Relaxed structures: Co4N

Biaxial strain was applied to Co4N in the (001) plane. Positive strain is tensile. The atoms and the rest of the lattice relaxed, so that the only stress is the imposed one.

Co4N (Pm-3m), spin-polarized, relaxed in PBEsol (GPAW):
{"group": "Pm-3m", "cell": {"a": 3.682}, "sites": [["Co", "1a", 0, 0, 0], ["Co", "3c", 0, 0.5, 0.5], ["N", "1b", 0.5, 0.5, 0.5]]}

Co4N (Pm-3m), spin-polarized, relaxed in AM05 (VASP):
{"group": "Pm-3m", "cell": {"a": 3.663}, "sites": [["Co", "1a", 0, 0, 0], ["Co", "3c", 0, 0.5, 0.5], ["N", "1b", 0.5, 0.5, 0.5]]}

Co4N (Pm-3m), spin-polarized, relaxed in GAM (VASP):
{"group": "Pm-3m", "cell": {"a": 3.749}, "sites": [["Co", "1a", 0, 0, 0], ["Co", "3c", 0, 0.5, 0.5], ["N", "1b", 0.5, 0.5, 0.5]]}

Co4N (Pm-3m), +0.75% biaxial strain in the (001) plane, spin-polarized, relaxed in PBEsol (GPAW):
{"group": "P4/mmm", "cell": {"a": 3.71, "c": 3.665}, "sites": [["Co", "1a", 0, 0, 0], ["Co", "1c", 0.5, 0.5, 0], ["Co", "2e", 0, 0.5, 0.5], ["N", "1d", 0.5, 0.5, 0.5]]}

Co4N (Pm-3m), +0.75% biaxial strain in the (001) plane, spin-polarized, relaxed in AM05 (VASP):
{"group": "P4/mmm", "cell": {"a": 3.691, "c": 3.647}, "sites": [["Co", "1a", 0, 0, 0], ["Co", "1c", 0.5, 0.5, 0], ["Co", "2e", 0, 0.5, 0.5], ["N", "1d", 0.5, 0.5, 0.5]]}

Co4N (Pm-3m), +0.75% biaxial strain in the (001) plane, spin-polarized, relaxed in GAM (VASP):
{"group": "P4/mmm", "cell": {"a": 3.777, "c": 3.734}, "sites": [["Co", "1a", 0, 0, 0], ["Co", "1c", 0.5, 0.5, 0], ["Co", "2e", 0, 0.5, 0.5], ["N", "1d", 0.5, 0.5, 0.5]]}

Co4N (Pm-3m), +0.75% biaxial strain in the (001) plane, spin-polarized, relaxed in r2SCAN (VASP):
{"group": "P4/mmm", "cell": {"a": 3.736, "c": 3.691}, "sites": [["Co", "1a", 0, 0, 0], ["Co", "1c", 0.5, 0.5, 0], ["Co", "2e", 0, 0.5, 0.5], ["N", "1d", 0.5, 0.5, 0.5]]}

Co4N (Pm-3m), +1.5% biaxial strain in the (001) plane, spin-polarized, relaxed in PBEsol (GPAW):
{"group": "P4/mmm", "cell": {"a": 3.738, "c": 3.649}, "sites": [["Co", "1a", 0, 0, 0], ["Co", "1c", 0.5, 0.5, 0], ["Co", "2e", 0, 0.5, 0.5], ["N", "1d", 0.5, 0.5, 0.5]]}

Co4N (Pm-3m), +1.5% biaxial strain in the (001) plane, spin-polarized, relaxed in AM05 (VASP):
{"group": "P4/mmm", "cell": {"a": 3.718, "c": 3.63}, "sites": [["Co", "1a", 0, 0, 0], ["Co", "1c", 0.5, 0.5, 0], ["Co", "2e", 0, 0.5, 0.5], ["N", "1d", 0.5, 0.5, 0.5]]}

Co4N (Pm-3m), +1.5% biaxial strain in the (001) plane, spin-polarized, relaxed in GAM (VASP):
{"group": "P4/mmm", "cell": {"a": 3.805, "c": 3.72}, "sites": [["Co", "1a", 0, 0, 0], ["Co", "1c", 0.5, 0.5, 0], ["Co", "2e", 0, 0.5, 0.5], ["N", "1d", 0.5, 0.5, 0.5]]}

Co4N (Pm-3m), +1.5% biaxial strain in the (001) plane, spin-polarized, relaxed in r2SCAN (VASP):
{"group": "P4/mmm", "cell": {"a": 3.764, "c": 3.675}, "sites": [["Co", "1a", 0, 0, 0], ["Co", "1c", 0.5, 0.5, 0], ["Co", "2e", 0, 0.5, 0.5], ["N", "1d", 0.5, 0.5, 0.5]]}

Co4N (Pm-3m), +2.25% biaxial strain in the (001) plane, spin-polarized, relaxed in PBEsol (GPAW):
{"group": "P4/mmm", "cell": {"a": 3.765, "c": 3.633}, "sites": [["Co", "1a", 0, 0, 0], ["Co", "1c", 0.5, 0.5, 0], ["Co", "2e", 0, 0.5, 0.5], ["N", "1d", 0.5, 0.5, 0.5]]}

Co4N (Pm-3m), +2.25% biaxial strain in the (001) plane, spin-polarized, relaxed in AM05 (VASP):
{"group": "P4/mmm", "cell": {"a": 3.746, "c": 3.615}, "sites": [["Co", "1a", 0, 0, 0], ["Co", "1c", 0.5, 0.5, 0], ["Co", "2e", 0, 0.5, 0.5], ["N", "1d", 0.5, 0.5, 0.5]]}

Co4N (Pm-3m), +2.25% biaxial strain in the (001) plane, spin-polarized, relaxed in GAM (VASP):
{"group": "P4/mmm", "cell": {"a": 3.834, "c": 3.705}, "sites": [["Co", "1a", 0, 0, 0], ["Co", "1c", 0.5, 0.5, 0], ["Co", "2e", 0, 0.5, 0.5], ["N", "1d", 0.5, 0.5, 0.5]]}

Co4N (Pm-3m), +2.25% biaxial strain in the (001) plane, spin-polarized, relaxed in r2SCAN (VASP):
{"group": "P4/mmm", "cell": {"a": 3.792, "c": 3.658}, "sites": [["Co", "1a", 0, 0, 0], ["Co", "1c", 0.5, 0.5, 0], ["Co", "2e", 0, 0.5, 0.5], ["N", "1d", 0.5, 0.5, 0.5]]}

Co4N (Pm-3m), +2.25% biaxial strain in the (001) plane, other dimensions held, spin-polarized, relaxed in PBEsol (GPAW):
{"group": "P4/mmm", "cell": {"a": 3.765, "c": 3.682}, "sites": [["Co", "1a", 0, 0, 0], ["Co", "1c", 0.5, 0.5, 0], ["Co", "2e", 0, 0.5, 0.5], ["N", "1d", 0.5, 0.5, 0.5]]}

Co4N (Pm-3m), +2.25% biaxial strain in the (001) plane, other dimensions held, spin-polarized, relaxed in AM05 (VASP):
{"group": "P4/mmm", "cell": {"a": 3.746, "c": 3.663}, "sites": [["Co", "1a", 0, 0, 0], ["Co", "1c", 0.5, 0.5, 0], ["Co", "2e", 0, 0.5, 0.5], ["N", "1d", 0.5, 0.5, 0.5]]}

Co4N (Pm-3m), +2.25% biaxial strain in the (001) plane, other dimensions held, spin-polarized, relaxed in GAM (VASP):
{"group": "P4/mmm", "cell": {"a": 3.834, "c": 3.749}, "sites": [["Co", "1a", 0, 0, 0], ["Co", "1c", 0.5, 0.5, 0], ["Co", "2e", 0, 0.5, 0.5], ["N", "1d", 0.5, 0.5, 0.5]]}

Co4N (Pm-3m), +2.25% biaxial strain in the (001) plane, other dimensions held, spin-polarized, relaxed in r2SCAN (VASP):
{"group": "P4/mmm", "cell": {"a": 3.792, "c": 3.708}, "sites": [["Co", "1a", 0, 0, 0], ["Co", "1c", 0.5, 0.5, 0], ["Co", "2e", 0, 0.5, 0.5], ["N", "1d", 0.5, 0.5, 0.5]]}
